Relaxed structures from a DFT study of S on Ru's site at the coherent twin boundary on (10-11) in Ru (P63/mmc)

They can include metastable forms and reference structures, such as a clean host or a free molecule. Learned potentials proposed many of the starting structures, and made any amorphous part.

A guest at one site (Ru251S), relaxed in r2SCAN:
252
Lattice="0 -9.7272 0 9.465 4.8636 0 0 0 37.0777" pbc="T T T"
Ru 0.007 -4.646 0.793
Ru 2.704 -4.602 0.798
Ru 5.401 -4.646 0.793
Ru 8.107 -4.648 0.8
Ru 1.356 0.229 0.791
Ru 4.052 0.229 0.791
Ru 6.767 0.216 0.8
Ru 1.35 -2.397 1.14
Ru 4.058 -2.397 1.14
Ru 6.78 -2.404 1.143
Ru 9.412 -2.39 1.118
Ru 5.462 2.474 1.118
Ru 8.094 2.46 1.143
S 2.704 -7.445 1.596
Ru 1.351 -5.772 2.844
Ru 4.057 -5.772 2.844
Ru 2.704 -0.92 2.849
Ru 6.764 -5.77 2.853
Ru 5.411 -0.925 2.852
Ru 8.11 -0.906 2.853
Ru 9.463 3.938 2.852
Ru 1.326 -8.42 3.244
Ru 0.002 -3.532 3.199
Ru 2.704 -3.543 3.187
Ru 5.407 -3.532 3.199
Ru 8.116 -3.532 3.199
Ru 4.082 1.307 3.244
Ru 6.757 1.332 3.199
Ru 2.704 -6.898 4.933
Ru 5.413 -6.911 4.932
Ru 1.351 -2.05 4.922
Ru 4.057 -2.05 4.922
Ru 6.763 -2.043 4.92
Ru 9.46 -2.047 4.932
Ru 8.111 2.821 4.92
Ru 1.349 -4.659 5.24
Ru 4.059 -4.659 5.24
Ru 6.758 -4.662 5.242
Ru 2.704 0.185 5.248
Ru 8.115 0.201 5.242
Ru 9.461 -4.668 5.253
Ru 5.413 0.196 5.253
Ru 1.351 -8.038 6.947
Ru 0 -3.176 6.944
Ru 2.704 -3.183 6.936
Ru 5.408 -3.176 6.944
Ru 8.111 -3.173 6.943
Ru 4.057 1.689 6.947
Ru 6.763 1.69 6.943
Ru 2.704 -5.76 7.331
Ru 5.41 -5.752 7.336
Ru 1.351 -0.888 7.337
Ru 4.057 -0.888 7.337
Ru 6.761 -0.888 7.332
Ru 9.463 -0.888 7.336
Ru 8.112 3.976 7.332
Ru 0.001 -9.187 9.218
Ru 1.353 -6.947 9.221
Ru 4.055 -6.947 9.221
Ru 1.352 -4.324 9.219
Ru 4.057 -4.324 9.219
Ru 6.762 -4.323 9.222
Ru 2.704 -2.085 9.216
Ru 5.41 -2.084 9.219
Ru 8.113 -2.083 9.22
Ru 2.704 0.539 9.217
Ru 5.408 0.54 9.218
Ru 8.112 0.541 9.222
Ru 6.761 2.78 9.22
Ru 9.463 2.779 9.219
Ru 0 -5.753 11.106
Ru 2.704 -5.751 11.104
Ru 5.409 -5.753 11.106
Ru 1.352 -0.89 11.106
Ru 4.056 -0.89 11.106
Ru 6.761 -0.888 11.105
Ru 8.113 3.976 11.105
Ru 1.352 -8.038 11.497
Ru 0 -3.175 11.495
Ru 2.704 -3.173 11.496
Ru 5.408 -3.175 11.495
Ru 8.113 -3.174 11.496
Ru 4.057 1.689 11.497
Ru 6.76 1.69 11.496
Ru 0 -9.528 13.195
Ru 1.352 -4.663 13.195
Ru 4.056 -4.663 13.195
Ru 6.761 -4.664 13.194
Ru 2.704 0.2 13.193
Ru 5.408 0.199 13.195
Ru 8.113 0.2 13.194
Ru 0 -6.91 13.515
Ru 2.704 -6.91 13.515
Ru 5.408 -6.91 13.515
Ru 1.352 -2.046 13.515
Ru 4.056 -2.046 13.515
Ru 6.761 -2.046 13.515
Ru 8.113 2.817 13.515
Ru 1.352 -8.395 15.235
Ru 0 -3.531 15.235
Ru 2.704 -3.531 15.235
Ru 5.409 -3.531 15.235
Ru 8.113 -3.531 15.235
Ru 4.056 1.332 15.235
Ru 6.761 1.332 15.235
Ru 1.352 -5.773 15.582
Ru 4.057 -5.773 15.582
Ru 6.761 -5.773 15.582
Ru 0 -0.91 15.581
Ru 2.704 -0.91 15.581
Ru 5.409 -0.91 15.581
Ru 8.113 -0.909 15.582
Ru 0 -7.267 17.288
Ru 2.704 -7.267 17.288
Ru 1.352 -2.404 17.288
Ru 4.057 -2.404 17.288
Ru 6.761 -2.404 17.288
Ru 5.408 2.46 17.288
Ru 8.113 2.46 17.288
Ru 0 -4.649 17.629
Ru 2.704 -4.648 17.629
Ru 5.408 -4.649 17.629
Ru 8.113 -4.648 17.629
Ru 1.352 0.216 17.629
Ru 4.056 0.216 17.629
Ru 6.761 0.215 17.629
Ru 1.352 -6.138 19.342
Ru 4.057 -6.138 19.342
Ru 6.761 -6.138 19.342
Ru 0 -1.274 19.342
Ru 2.704 -1.274 19.342
Ru 5.408 -1.274 19.342
Ru 8.113 -1.274 19.342
Ru 0 -8.382 19.683
Ru 1.352 -3.518 19.683
Ru 4.056 -3.518 19.683
Ru 6.761 -3.519 19.683
Ru 2.704 1.345 19.683
Ru 5.409 1.345 19.683
Ru 8.113 1.345 19.683
Ru 0 -5.013 21.389
Ru 2.704 -5.012 21.389
Ru 5.409 -5.013 21.389
Ru 8.113 -5.012 21.389
Ru 1.352 -0.149 21.389
Ru 4.056 -0.149 21.389
Ru 6.761 -0.149 21.389
Ru 1.353 -7.254 21.736
Ru 4.056 -7.254 21.736
Ru 0 -2.391 21.736
Ru 2.704 -2.391 21.736
Ru 5.409 -2.391 21.736
Ru 8.113 -2.391 21.736
Ru 6.761 2.473 21.736
Ru 0 -8.74 23.456
Ru 1.352 -3.876 23.456
Ru 4.056 -3.876 23.456
Ru 6.761 -3.876 23.456
Ru 2.704 0.988 23.456
Ru 5.408 0.987 23.456
Ru 8.113 0.988 23.456
Ru 0 -6.123 23.777
Ru 2.704 -6.122 23.776
Ru 5.409 -6.123 23.777
Ru 1.352 -1.259 23.777
Ru 4.056 -1.259 23.777
Ru 6.761 -1.258 23.776
Ru 8.113 3.605 23.776
Ru 1.353 -7.611 25.475
Ru 4.056 -7.611 25.475
Ru -0.001 -2.748 25.474
Ru 2.704 -2.748 25.475
Ru 5.409 -2.748 25.474
Ru 8.113 -2.748 25.475
Ru 6.76 2.115 25.475
Ru 1.352 -5.033 25.865
Ru 4.056 -5.033 25.865
Ru 6.761 -5.033 25.865
Ru 0 -0.171 25.866
Ru 2.704 -0.17 25.865
Ru 5.408 -0.171 25.866
Ru 8.113 -0.17 25.865
Ru 1.352 -8.702 27.751
Ru -0.001 -6.462 27.753
Ru 2.704 -6.461 27.752
Ru 5.409 -6.462 27.753
Ru 0 -3.838 27.752
Ru 2.704 -3.838 27.752
Ru 5.408 -3.838 27.752
Ru 8.112 -3.838 27.751
Ru 1.352 -1.598 27.751
Ru 4.056 -1.598 27.751
Ru 6.761 -1.598 27.75
Ru 4.057 1.025 27.751
Ru 6.761 1.025 27.751
Ru 8.112 3.266 27.75
Ru 1.351 -5.032 29.637
Ru 4.057 -5.032 29.637
Ru 6.76 -5.032 29.637
Ru 0 -0.167 29.637
Ru 2.704 -0.17 29.635
Ru 5.409 -0.167 29.637
Ru 8.113 -0.169 29.637
Ru 1.35 -7.61 30.026
Ru 4.058 -7.61 30.026
Ru 0.001 -2.747 30.03
Ru 2.704 -2.748 30.029
Ru 5.408 -2.747 30.03
Ru 8.112 -2.744 30.026
Ru 6.762 2.119 30.026
Ru 2.704 -6.12 31.72
Ru 5.41 -6.118 31.729
Ru 1.352 -1.254 31.724
Ru 4.057 -1.254 31.724
Ru 6.761 -1.256 31.727
Ru 9.463 -1.254 31.729
Ru 8.112 3.607 31.727
Ru 1.352 -3.873 32.044
Ru 4.056 -3.873 32.044
Ru 6.759 -3.872 32.048
Ru 9.462 -3.874 32.046
Ru 2.704 0.995 32.047
Ru 5.412 0.99 32.046
Ru 8.114 0.992 32.048
Ru 1.353 -7.255 33.755
Ru 4.056 -7.255 33.755
Ru 2.704 -2.383 33.766
Ru 5.41 -2.381 33.774
Ru 8.11 -2.386 33.764
Ru 6.763 2.478 33.764
Ru 9.464 2.483 33.774
Ru 0.016 -5.021 34.132
Ru 2.704 -4.996 34.116
Ru 5.393 -5.021 34.132
Ru 8.114 -5.002 34.11
Ru 1.348 -0.148 34.111
Ru 4.06 -0.148 34.111
Ru 6.759 -0.139 34.11
Ru 0.008 -8.372 35.819
Ru 1.353 -3.502 35.82
Ru 4.055 -3.502 35.82
Ru 6.762 -3.515 35.819
Ru 2.704 1.336 35.793
Ru 8.111 1.348 35.819
Ru 5.401 1.355 35.819
Ru 1.345 -6.123 36.137
Ru 4.063 -6.123 36.137
Ru 6.763 -6.131 36.157
Ru 0.001 -1.265 36.168
Ru 2.704 -1.251 36.169
Ru 5.407 -1.265 36.168
Ru 8.11 -1.268 36.157

A guest at one site (Ru251S), relaxed in r2SCAN:
252
Lattice="0 -9.7272 0 9.465 4.8636 0 0 0 37.0777" pbc="T T T"
Ru 2.723 -4.675 0.802
Ru 5.436 -4.648 0.802
Ru 8.09 -4.637 0.809
Ru 4.08 0.226 0.809
Ru 6.733 0.216 0.802
Ru 9.447 0.188 0.802
S 1.352 -0.231 0.864
Ru 0.015 -7.249 1.15
Ru 2.689 -7.249 1.15
Ru 4.068 -2.405 1.144
Ru 6.754 -2.396 1.146
Ru 5.415 2.468 1.146
Ru 8.101 2.458 1.144
Ru 1.352 -2.505 1.17
Ru 1.352 -5.783 2.843
Ru 4.055 -5.772 2.853
Ru 6.76 -5.769 2.858
Ru 2.725 -0.908 2.87
Ru 5.409 -0.906 2.858
Ru 8.114 -0.909 2.853
Ru 9.444 3.956 2.87
Ru 1.352 -8.357 3.211
Ru 2.708 -3.536 3.202
Ru 5.409 -3.527 3.205
Ru 8.118 -3.523 3.195
Ru 4.052 1.341 3.195
Ru 6.76 1.336 3.205
Ru 9.462 1.328 3.202
Ru 2.706 -6.904 4.924
Ru 5.407 -6.906 4.922
Ru 1.352 -2.049 4.915
Ru 4.048 -2.034 4.915
Ru 6.762 -2.043 4.922
Ru 9.464 -2.04 4.924
Ru 8.121 2.829 4.915
Ru 1.352 -4.659 5.243
Ru 4.058 -4.668 5.239
Ru 6.76 -4.659 5.244
Ru 9.463 -4.655 5.247
Ru 2.707 0.209 5.247
Ru 5.41 0.204 5.244
Ru 8.111 0.195 5.239
Ru 1.352 -8.038 6.938
Ru -0.001 -3.167 6.943
Ru 2.705 -3.167 6.943
Ru 5.405 -3.169 6.938
Ru 8.112 -3.169 6.942
Ru 4.057 1.695 6.942
Ru 6.765 1.695 6.938
Ru 0 -5.743 7.336
Ru 2.704 -5.743 7.336
Ru 5.409 -5.746 7.331
Ru 1.352 -0.883 7.334
Ru 4.057 -0.886 7.33
Ru 6.76 -0.882 7.331
Ru 8.112 3.978 7.33
Ru 0.001 -9.181 9.218
Ru 1.352 -6.94 9.217
Ru 4.056 -6.941 9.218
Ru 1.352 -4.316 9.217
Ru 4.057 -4.317 9.214
Ru 6.761 -4.318 9.22
Ru -0.001 -2.077 9.218
Ru 2.705 -2.077 9.218
Ru 5.41 -2.077 9.217
Ru 8.113 -2.078 9.218
Ru 2.704 0.546 9.218
Ru 5.408 0.546 9.22
Ru 8.113 0.546 9.214
Ru 6.759 2.786 9.217
Ru 0 -5.748 11.105
Ru 2.704 -5.748 11.105
Ru 5.409 -5.747 11.105
Ru 1.352 -0.883 11.104
Ru 4.057 -0.881 11.102
Ru 6.76 -0.884 11.105
Ru 8.112 3.982 11.102
Ru 1.352 -8.032 11.494
Ru 0 -3.169 11.495
Ru 2.704 -3.169 11.495
Ru 5.408 -3.17 11.495
Ru 8.113 -3.168 11.495
Ru 4.057 1.696 11.495
Ru 6.761 1.694 11.495
Ru 0 -9.522 13.193
Ru 1.352 -4.658 13.194
Ru 4.056 -4.658 13.193
Ru 6.76 -4.659 13.194
Ru 2.705 0.205 13.193
Ru 5.409 0.205 13.194
Ru 8.113 0.205 13.193
Ru 0 -6.905 13.514
Ru 2.704 -6.905 13.514
Ru 5.409 -6.905 13.514
Ru 1.352 -2.041 13.513
Ru 4.057 -2.041 13.514
Ru 6.761 -2.042 13.514
Ru 8.113 2.822 13.514
Ru 1.352 -8.391 15.235
Ru 0 -3.527 15.235
Ru 2.704 -3.527 15.235
Ru 5.409 -3.527 15.235
Ru 8.113 -3.527 15.235
Ru 4.056 1.337 15.235
Ru 6.761 1.336 15.235
Ru 1.352 -5.769 15.581
Ru 4.056 -5.769 15.581
Ru 6.761 -5.769 15.581
Ru 0 -0.906 15.581
Ru 2.704 -0.906 15.581
Ru 5.409 -0.906 15.581
Ru 8.113 -0.906 15.581
Ru 0 -7.264 17.288
Ru 2.704 -7.264 17.288
Ru 1.352 -2.4 17.288
Ru 4.056 -2.4 17.288
Ru 6.761 -2.401 17.288
Ru 5.409 2.463 17.288
Ru 8.113 2.463 17.288
Ru 0 -4.645 17.629
Ru 2.704 -4.645 17.629
Ru 5.408 -4.645 17.629
Ru 8.113 -4.645 17.629
Ru 1.352 0.218 17.629
Ru 4.056 0.219 17.629
Ru 6.761 0.218 17.629
Ru 1.352 -6.135 19.343
Ru 4.056 -6.135 19.343
Ru 6.761 -6.135 19.343
Ru 0 -1.272 19.343
Ru 2.704 -1.272 19.343
Ru 5.409 -1.272 19.343
Ru 8.113 -1.272 19.343
Ru 0 -8.38 19.684
Ru 1.352 -3.516 19.684
Ru 4.056 -3.516 19.684
Ru 6.761 -3.516 19.684
Ru 2.704 1.347 19.684
Ru 5.409 1.347 19.684
Ru 8.113 1.347 19.684
Ru 0 -5.011 21.39
Ru 2.704 -5.011 21.39
Ru 5.409 -5.011 21.391
Ru 8.113 -5.011 21.391
Ru 1.352 -0.147 21.391
Ru 4.056 -0.147 21.391
Ru 6.761 -0.148 21.391
Ru 1.352 -7.253 21.737
Ru 4.056 -7.253 21.737
Ru 0 -2.39 21.737
Ru 2.704 -2.39 21.737
Ru 5.408 -2.39 21.737
Ru 8.113 -2.39 21.737
Ru 6.761 2.474 21.737
Ru 0 -8.739 23.458
Ru 1.352 -3.875 23.458
Ru 4.056 -3.875 23.458
Ru 6.761 -3.875 23.458
Ru 2.704 0.988 23.458
Ru 5.409 0.988 23.458
Ru 8.113 0.988 23.458
Ru 0 -6.122 23.778
Ru 2.704 -6.122 23.778
Ru 5.408 -6.122 23.778
Ru 1.352 -1.258 23.778
Ru 4.057 -1.259 23.779
Ru 6.761 -1.258 23.778
Ru 8.113 3.605 23.779
Ru 1.352 -7.611 25.477
Ru 4.057 -7.613 25.477
Ru 0 -2.749 25.477
Ru 2.704 -2.749 25.477
Ru 5.409 -2.748 25.477
Ru 8.113 -2.749 25.477
Ru 6.76 2.115 25.477
Ru 1.352 -5.033 25.867
Ru 4.056 -5.035 25.869
Ru 6.76 -5.034 25.867
Ru 0 -0.17 25.868
Ru 2.704 -0.17 25.868
Ru 5.409 -0.171 25.867
Ru 8.113 -0.171 25.869
Ru 1.352 -8.703 27.754
Ru 2.706 -6.463 27.756
Ru 5.408 -6.463 27.755
Ru 0.001 -3.839 27.754
Ru 2.704 -3.839 27.754
Ru 5.408 -3.839 27.754
Ru 8.112 -3.841 27.754
Ru 1.352 -1.599 27.754
Ru 4.056 -1.6 27.752
Ru 6.761 -1.599 27.755
Ru 9.464 -1.599 27.756
Ru 4.057 1.023 27.754
Ru 6.761 1.024 27.754
Ru 8.113 3.263 27.752
Ru 1.352 -5.036 29.641
Ru 4.056 -5.034 29.643
Ru 6.761 -5.033 29.64
Ru 0 -0.17 29.639
Ru 2.704 -0.17 29.639
Ru 5.409 -0.17 29.64
Ru 8.113 -0.17 29.643
Ru 1.352 -7.613 30.032
Ru 4.056 -7.613 30.029
Ru 0.001 -2.746 30.032
Ru 2.704 -2.746 30.032
Ru 5.41 -2.749 30.032
Ru 8.113 -2.749 30.029
Ru 6.76 2.114 30.032
Ru 2.708 -6.123 31.726
Ru 5.408 -6.122 31.729
Ru 1.352 -1.259 31.731
Ru 4.058 -1.261 31.732
Ru 6.761 -1.259 31.729
Ru 9.461 -1.259 31.726
Ru 8.111 3.603 31.732
Ru 0 -8.744 32.049
Ru 2.704 0.983 32.049
Ru 1.352 -3.874 32.053
Ru 4.056 -3.877 32.05
Ru 6.762 -3.875 32.05
Ru 5.407 0.988 32.05
Ru 8.114 0.987 32.05
Ru 4.046 -7.265 33.789
Ru 1.352 -7.244 33.767
Ru 0.001 -2.392 33.772
Ru 2.704 -2.392 33.772
Ru 5.407 -2.391 33.769
Ru 8.123 -2.401 33.789
Ru 6.763 2.473 33.769
Ru 2.706 -5.009 34.115
Ru 5.407 -5.014 34.115
Ru 8.113 -5.019 34.118
Ru 4.056 -0.155 34.118
Ru 6.762 -0.151 34.115
Ru 1.352 -0.141 34.121
Ru 9.464 -0.145 34.115
Ru 1.352 -3.522 35.825
Ru 4.052 -3.517 35.826
Ru 6.763 -3.517 35.825
Ru 9.45 -3.487 35.791
Ru 5.406 1.346 35.825
Ru 8.117 1.347 35.826
Ru 2.719 1.377 35.791
Ru 1.352 -6.145 36.167
Ru 4.069 -6.127 36.165
Ru 6.762 -6.14 36.164
Ru 2.71 -1.269 36.166
Ru 5.407 -1.276 36.164
Ru 8.1 -1.263 36.165
Ru 9.459 3.595 36.166

A guest at one site (Ru251S), relaxed in r2SCAN:
252
Lattice="0 -9.7272 0 9.465 4.8636 0 0 0 37.0777" pbc="T T T"
Ru 0.001 -4.645 0.809
Ru 2.706 -4.645 0.81
Ru 5.41 -4.644 0.808
Ru 8.115 -4.644 0.81
Ru 1.354 0.222 0.812
Ru 4.057 0.219 0.81
Ru 6.763 0.219 0.809
Ru 0.001 -7.265 1.149
Ru 2.705 -7.265 1.149
Ru 6.764 -2.399 1.15
Ru 1.353 -2.398 1.153
Ru 4.057 -2.4 1.152
Ru 5.408 2.464 1.152
Ru 8.115 2.464 1.153
Ru 1.354 -5.77 2.858
Ru 4.054 -5.773 2.863
Ru 6.763 -5.768 2.858
Ru 0.002 -0.906 2.86
Ru 2.707 -0.905 2.86
Ru 5.412 -0.904 2.857
Ru 8.118 -0.908 2.864
Ru 1.355 -8.391 3.211
Ru 0.002 -3.527 3.202
Ru 2.706 -3.526 3.204
Ru 5.409 -3.526 3.201
Ru 8.117 -3.529 3.207
Ru 4.058 1.334 3.206
Ru 6.763 1.338 3.202
Ru 0.009 -6.909 4.932
Ru 2.703 -6.906 4.928
Ru 5.413 -6.908 4.923
Ru 1.353 -2.035 4.927
Ru 4.056 -2.038 4.922
Ru 6.763 -2.047 4.921
Ru 8.118 2.825 4.921
Ru 1.356 -4.655 5.25
Ru 6.765 -4.658 5.241
Ru 5.411 0.204 5.241
Ru 0.01 -9.513 5.261
Ru 4.051 -4.664 5.256
Ru 2.696 0.212 5.259
Ru 8.132 0.195 5.265
Ru 0.006 -3.168 6.942
Ru 2.707 -3.163 6.939
Ru 5.414 -3.173 6.943
Ru 8.109 -3.168 6.942
Ru 4.067 1.689 6.928
Ru 6.763 1.693 6.943
Ru 1.345 -7.996 7.071
Ru 5.421 -5.75 7.331
Ru 2.747 -5.724 7.302
Ru 1.352 -0.877 7.347
Ru 4.061 -0.897 7.324
Ru 6.753 -0.885 7.327
Ru 9.408 -0.867 7.303
Ru 8.115 3.969 7.319
Ru 0.003 -9.23 9.217
S 1.699 -6.938 9.217
Ru 4.083 -6.939 9.217
Ru 1.344 -4.339 9.217
Ru 4.071 -4.313 9.217
Ru 6.763 -4.333 9.217
Ru 2.706 -2.089 9.217
Ru 5.428 -2.071 9.217
Ru 8.097 -2.084 9.217
Ru 2.696 0.505 9.217
Ru 5.418 0.541 9.217
Ru 8.108 0.534 9.217
Ru 6.773 2.787 9.217
Ru 9.462 2.772 9.217
Ru 5.421 -5.751 11.103
Ru 2.746 -5.724 11.132
Ru 1.352 -0.877 11.087
Ru 4.06 -0.897 11.11
Ru 6.753 -0.885 11.107
Ru 9.408 -0.867 11.131
Ru 8.114 3.969 11.115
Ru 1.345 -7.996 11.363
Ru 0.005 -3.168 11.492
Ru 2.707 -3.163 11.495
Ru 5.414 -3.174 11.491
Ru 8.109 -3.168 11.492
Ru 4.067 1.689 11.506
Ru 6.762 1.693 11.491
Ru 0.01 -9.513 13.173
Ru 1.355 -4.655 13.184
Ru 4.05 -4.664 13.178
Ru 6.765 -4.659 13.193
Ru 2.695 0.212 13.175
Ru 5.41 0.203 13.193
Ru 8.131 0.195 13.169
Ru 0.008 -6.909 13.502
Ru 2.703 -6.906 13.506
Ru 5.413 -6.908 13.511
Ru 1.352 -2.035 13.507
Ru 4.056 -2.038 13.512
Ru 6.762 -2.047 13.513
Ru 8.118 2.825 13.513
Ru 1.354 -8.392 15.223
Ru 0.002 -3.528 15.232
Ru 2.705 -3.527 15.23
Ru 5.408 -3.527 15.233
Ru 8.116 -3.529 15.227
Ru 4.058 1.333 15.228
Ru 6.763 1.337 15.232
Ru 1.353 -5.771 15.576
Ru 4.053 -5.774 15.571
Ru 6.762 -5.769 15.576
Ru 0.001 -0.906 15.574
Ru 2.707 -0.906 15.574
Ru 5.412 -0.905 15.576
Ru 8.117 -0.908 15.57
Ru 0.001 -7.266 17.285
Ru 2.705 -7.265 17.285
Ru 1.353 -2.398 17.281
Ru 4.057 -2.4 17.282
Ru 6.763 -2.4 17.284
Ru 5.408 2.464 17.282
Ru 8.115 2.463 17.281
Ru 0.001 -4.646 17.625
Ru 2.705 -4.646 17.624
Ru 5.409 -4.645 17.626
Ru 8.114 -4.645 17.624
Ru 1.353 0.221 17.622
Ru 4.056 0.219 17.623
Ru 6.762 0.219 17.625
Ru 1.352 -6.135 19.338
Ru 4.057 -6.135 19.337
Ru 6.761 -6.135 19.34
Ru 0.001 -1.271 19.339
Ru 2.704 -1.271 19.339
Ru 5.409 -1.272 19.339
Ru 8.113 -1.271 19.337
Ru -0.001 -8.38 19.681
Ru 1.352 -3.517 19.678
Ru 4.056 -3.516 19.679
Ru 6.761 -3.516 19.68
Ru 2.705 1.347 19.68
Ru 5.409 1.348 19.68
Ru 8.113 1.347 19.679
Ru 0 -5.01 21.389
Ru 2.703 -5.009 21.388
Ru 5.408 -5.01 21.388
Ru 8.112 -5.011 21.388
Ru 1.351 -0.147 21.388
Ru 4.056 -0.147 21.387
Ru 6.76 -0.147 21.388
Ru 1.352 -7.252 21.735
Ru 4.055 -7.253 21.734
Ru -0.001 -2.389 21.735
Ru 2.703 -2.389 21.735
Ru 5.408 -2.389 21.735
Ru 8.112 -2.389 21.734
Ru 6.76 2.474 21.735
Ru 1.351 -3.875 23.456
Ru 4.055 -3.875 23.456
Ru 6.76 -3.875 23.457
Ru 9.464 -3.875 23.457
Ru 2.703 0.989 23.457
Ru 5.407 0.989 23.457
Ru 8.112 0.989 23.457
Ru 2.703 -6.121 23.777
Ru 5.407 -6.121 23.777
Ru 1.351 -1.258 23.777
Ru 4.055 -1.257 23.777
Ru 6.759 -1.258 23.777
Ru 9.464 -1.258 23.777
Ru 8.111 3.606 23.777
Ru 1.35 -7.611 25.477
Ru 4.054 -7.611 25.477
Ru 2.702 -2.748 25.478
Ru 5.406 -2.747 25.477
Ru 8.111 -2.748 25.477
Ru 6.758 2.116 25.477
Ru 9.463 2.116 25.478
Ru 1.35 -5.033 25.868
Ru 4.055 -5.033 25.868
Ru 6.759 -5.033 25.868
Ru 2.702 -0.17 25.869
Ru 5.407 -0.169 25.868
Ru 8.111 -0.169 25.868
Ru 9.463 4.694 25.869
Ru 1.351 -8.702 27.756
Ru 2.702 -6.462 27.756
Ru 5.407 -6.462 27.756
Ru 2.703 -3.839 27.756
Ru 5.407 -3.838 27.756
Ru 8.111 -3.838 27.756
Ru 1.35 -1.599 27.756
Ru 4.055 -1.598 27.756
Ru 6.759 -1.598 27.756
Ru 9.463 -1.598 27.756
Ru 4.055 1.025 27.756
Ru 6.759 1.026 27.756
Ru 9.464 1.025 27.756
Ru 8.111 3.266 27.756
Ru 1.35 -5.033 29.644
Ru 4.055 -5.033 29.643
Ru 6.759 -5.033 29.644
Ru 2.702 -0.169 29.643
Ru 5.407 -0.169 29.643
Ru 8.111 -0.169 29.643
Ru 9.463 4.695 29.643
Ru 1.35 -7.611 30.035
Ru 4.055 -7.611 30.035
Ru 2.702 -2.747 30.034
Ru 5.407 -2.747 30.034
Ru 8.111 -2.747 30.034
Ru 6.759 2.116 30.035
Ru 9.463 2.117 30.034
Ru 2.703 -6.121 31.734
Ru 5.408 -6.121 31.735
Ru 1.351 -1.258 31.734
Ru 4.056 -1.257 31.735
Ru 6.76 -1.257 31.735
Ru 9.464 -1.257 31.734
Ru 8.112 3.606 31.735
Ru -0.001 -8.738 32.055
Ru 1.351 -3.875 32.056
Ru 4.056 -3.875 32.055
Ru 6.76 -3.874 32.055
Ru 2.703 0.989 32.054
Ru 5.407 0.989 32.055
Ru 8.112 0.989 32.055
Ru 1.352 -7.252 33.777
Ru 4.056 -7.252 33.778
Ru 0 -2.389 33.777
Ru 2.704 -2.389 33.777
Ru 5.408 -2.389 33.777
Ru 8.113 -2.389 33.778
Ru 6.76 2.475 33.777
Ru 0 -5.009 34.123
Ru 2.704 -5.009 34.123
Ru 5.408 -5.01 34.124
Ru 8.112 -5.01 34.124
Ru 1.352 -0.146 34.124
Ru 4.056 -0.147 34.124
Ru 6.761 -0.146 34.123
Ru 0 -8.38 35.831
Ru 1.353 -3.516 35.834
Ru 4.056 -3.516 35.833
Ru 6.761 -3.515 35.832
Ru 2.705 1.348 35.831
Ru 5.409 1.349 35.832
Ru 8.114 1.348 35.833
Ru 1.353 -6.135 36.173
Ru 4.057 -6.134 36.174
Ru 6.761 -6.135 36.172
Ru 0.001 -1.271 36.172
Ru 2.704 -1.271 36.172
Ru 5.409 -1.271 36.173
Ru 8.113 -1.271 36.174
